Relaxed structures: Zn3Al2Se6

The amount of In in Zn3Al2Se6 was varied, by putting it in place of one Zn atom in cells of 44 and 22 atoms. In each cell the atoms and the lattice relaxed.

In substituting for Zn in Zn3Al2Se6 (R3), 8.33% In, spin-polarized, relaxed in r2SCAN:
44
Lattice="0.0045 7.9689 6.4555 -6.9011 -4.0107 6.483 6.9448 -4.0308 6.5173" pbc="T T T"
Se 0.007 -0.066 1.007
Al 0.058 3.931 3.276
Se -1.168 -2.023 4.003
Se 2.399 0.006 4.009
Se -1.178 2.011 4.024
Zn -4.434 0.07 6.446
Zn -1.068 6.059 6.433
Zn -4.741 -3.998 6.481
Zn 2.19 -3.971 6.509
Zn 5.812 -2.262 6.542
Zn -1.094 -2.161 6.473
Zn 2.38 0.084 6.472
Zn -1.307 2.018 6.482
Zn 2.315 3.846 6.506
Se -0.009 -0.011 7.2
Se -3.439 -2.042 7.274
Se -0.03 3.983 7.31
Se 3.477 -2.003 7.351
Se 0.026 -3.993 7.49
Se -3.468 1.98 7.482
Se 3.207 1.974 7.666
Al 0.038 0.01 9.629
Al -3.408 -6.009 9.726
Al -3.43 -2.001 9.688
Al 0.017 3.983 9.739
Al 3.48 -2.03 9.783
Se -1.116 -1.982 10.261
Se 2.374 -4.046 10.505
Se -4.571 -0.055 10.53
Se 2.287 -0.081 10.517
Se 5.871 1.929 10.471
Se -1.079 1.969 10.473
Se -4.579 4.004 10.472
Se 2.306 4.038 10.494
Se -1.143 -6.06 10.566
Zn -1.021 2.102 12.943
In -1.307 -2.119 13.013
Zn 2.396 -0.186 12.985
Se -3.418 1.951 13.74
Se 3.491 1.962 13.737
Se 0.186 -4.277 13.878
Se 0.095 0.082 13.877
Al 3.507 1.94 16.18
Al 0.075 -0.034 16.288

In substituting for Zn in Zn3Al2Se6 (R3), 8.33% In, spin-polarized, relaxed in PBEsol:
44
Lattice="0.0009 7.8979 6.4104 -6.8429 -3.9715 6.4373 6.8754 -3.9892 6.4611" pbc="T T T"
Se 0.005 -0.052 1.035
Al 0.06 3.902 3.265
Se -1.122 -1.953 3.96
Se 2.31 0.013 3.97
Se -1.127 1.932 3.981
Zn -4.708 -3.962 6.429
Zn -1.088 -2.149 6.41
Zn -4.393 0.086 6.387
Zn 2.352 0.087 6.418
Zn -1.301 1.997 6.423
Zn 2.291 3.814 6.449
Zn 2.154 -3.932 6.454
Zn 5.759 -2.227 6.472
Se -0.019 -0.017 7.142
Se -3.413 -2.017 7.208
Se -0.037 3.952 7.236
Se 3.441 -1.981 7.275
Se 0.015 -3.959 7.472
Se -3.433 1.961 7.469
Se 3.134 1.958 7.667
Al -3.397 -1.977 9.625
Al 0.044 0.015 9.568
Al -3.383 -5.949 9.667
Al 3.45 -2.008 9.71
Al 0.016 3.942 9.667
Se -1.07 -2.017 10.202
Se 2.283 -4.002 10.411
Se -4.494 0.009 10.446
Se 2.307 -0.018 10.431
Se 5.747 1.919 10.385
Se -1.142 1.952 10.387
Se -4.509 3.908 10.392
Se 2.313 3.945 10.413
Se -1.101 -5.939 10.471
Zn 5.807 2.032 12.847
Zn -1.023 2.088 12.838
In -1.356 -2.086 12.925
Zn 2.371 -0.19 12.878
Se -3.397 1.938 13.637
Se 3.44 1.948 13.627
Se 0.163 -4.2 13.755
Se 0.079 0.072 13.754
Al 3.465 1.926 16.067
Al 0.064 -0.028 16.174

In substituting for Zn in Zn3Al2Se6 (R3), 8.33% In, spin-polarized, relaxed in HSE06:
44
Lattice="-0.0036 8.0077 6.4586 -6.9421 -4.0353 6.501 6.9863 -4.0651 6.5297" pbc="T T T"
Se 0.006 -0.072 1.013
Al 0.063 3.944 3.276
Se -1.191 -2.056 4.01
Se 2.455 0.01 4.014
Se -1.199 2.038 4.023
Zn -1.085 6.086 6.439
Zn -4.774 -4.023 6.5
Zn 2.204 -3.995 6.528
Zn -1.102 -2.184 6.496
Zn -4.458 0.067 6.464
Zn 2.395 0.088 6.492
Zn -1.322 2.028 6.494
Zn 2.321 3.86 6.522
Zn 5.853 -2.288 6.561
Se -0.011 -0.014 7.206
Se -3.459 -2.059 7.292
Se -0.04 4.004 7.323
Se 3.501 -2.018 7.369
Se 0.03 -4.026 7.508
Se -3.492 1.991 7.496
Se 3.196 1.986 7.71
Al 0.038 0.007 9.633
Al -3.423 -6.044 9.745
Al -3.439 -2.01 9.705
Al 0.008 4.003 9.75
Al 3.5 -2.052 9.798
Se -1.129 -1.966 10.269
Se 2.414 -4.079 10.519
Se 2.287 -0.114 10.526
Se 5.929 1.917 10.478
Se -1.06 1.975 10.481
Se -4.631 4.043 10.478
Se 2.297 4.085 10.502
Se -1.16 -6.134 10.584
Se -4.608 -0.083 10.551
In -1.36 -2.181 13.043
Zn 2.389 -0.209 13.008
Zn -1.023 2.091 12.969
Se -3.442 1.956 13.765
Se 3.498 1.956 13.759
Se 0.201 -4.329 13.918
Se 0.071 0.042 13.895
Al 3.519 1.934 16.2
Al 0.064 -0.058 16.304

In substituting for Zn in Zn3Al2Se6 (R3), 16.7% In, spin-polarized, relaxed in r2SCAN:
22
Lattice="-3.5082 6.0561 -0.1031 -3.4536 -6.0244 0.0419 0.0958 3.8704 13.0335" pbc="T T T"
Zn -4.811 0.078 -0.036
Zn -1.127 1.894 0.051
Se -3.456 -1.933 0.723
Se -3.539 2.074 0.74
Se -3.526 6.058 0.908
Al -3.472 -1.903 3.152
Al -3.542 2.108 3.156
Se -1.232 2.169 3.732
Se -4.551 0.069 4.01
Se -4.731 4.026 3.977
Zn -4.604 3.736 6.435
Zn -4.468 0.006 6.49
In -1.239 1.787 6.491
Se -3.292 5.663 7.374
Se -3.349 -1.997 7.459
Se -3.637 1.917 7.612
Al -3.311 5.844 9.775
Al -3.315 -2.123 9.884
Se -0.943 1.838 10.506
Se -4.547 3.931 10.548
Se -4.512 -0.184 10.648
Zn -4.462 8.06 12.874

In substituting for Zn in Zn3Al2Se6 (R3), 16.7% In, spin-polarized, relaxed in PBEsol (doubtful):
22
Lattice="-3.4733 6.0048 -0.0671 -3.4331 -5.9815 0.0236 0.068 3.8971 12.8921" pbc="T T T"
Zn -4.758 0.065 -0.024
Zn -1.094 1.867 0.043
Se -3.418 -1.941 0.708
Se -3.479 2.046 0.729
Se -3.475 5.996 0.964
Al -3.429 -1.93 3.135
Al -3.471 2.064 3.147
Se -1.158 2.06 3.769
Se -4.567 0.047 3.938
Se -4.628 4.03 3.93
Zn -4.488 0.064 6.383
Zn -4.607 3.732 6.355
In -1.337 1.861 6.54
Se -3.359 -1.898 7.345
Se -3.325 5.668 7.263
Se -3.761 1.933 7.625
Al -3.293 5.86 9.676
Al -3.296 -2.046 9.765
Se -1.007 1.887 10.363
Se -4.482 3.904 10.435
Se -4.458 -0.072 10.503
Zn -4.433 8.048 12.755

In substituting for Zn in Zn3Al2Se6 (R3), 16.7% In, spin-polarized, relaxed in HSE06:
22
Lattice="-3.5234 6.0865 -0.1054 -3.4741 -6.058 0.0427 0.1008 3.888 13.0627" pbc="T T T"
Zn -4.838 0.082 -0.036
Zn -1.132 1.906 0.056
Se -3.472 -1.941 0.723
Se -3.556 2.085 0.742
Se -3.54 6.093 0.911
Al -3.49 -1.92 3.152
Al -3.552 2.115 3.158
Se -1.246 2.2 3.73
Se -4.541 0.065 4.011
Se -4.767 4.016 3.976
Zn -4.496 0 6.51
In -1.26 1.802 6.511
Zn -4.626 3.747 6.455
Se -3.311 5.69 7.394
Se -3.365 -2.013 7.486
Se -3.661 1.915 7.641
Al -3.321 5.871 9.791
Al -3.327 -2.138 9.906
Se -0.916 1.846 10.527
Se -4.574 3.968 10.564
Se -4.544 -0.211 10.667
Zn -4.473 8.104 12.903
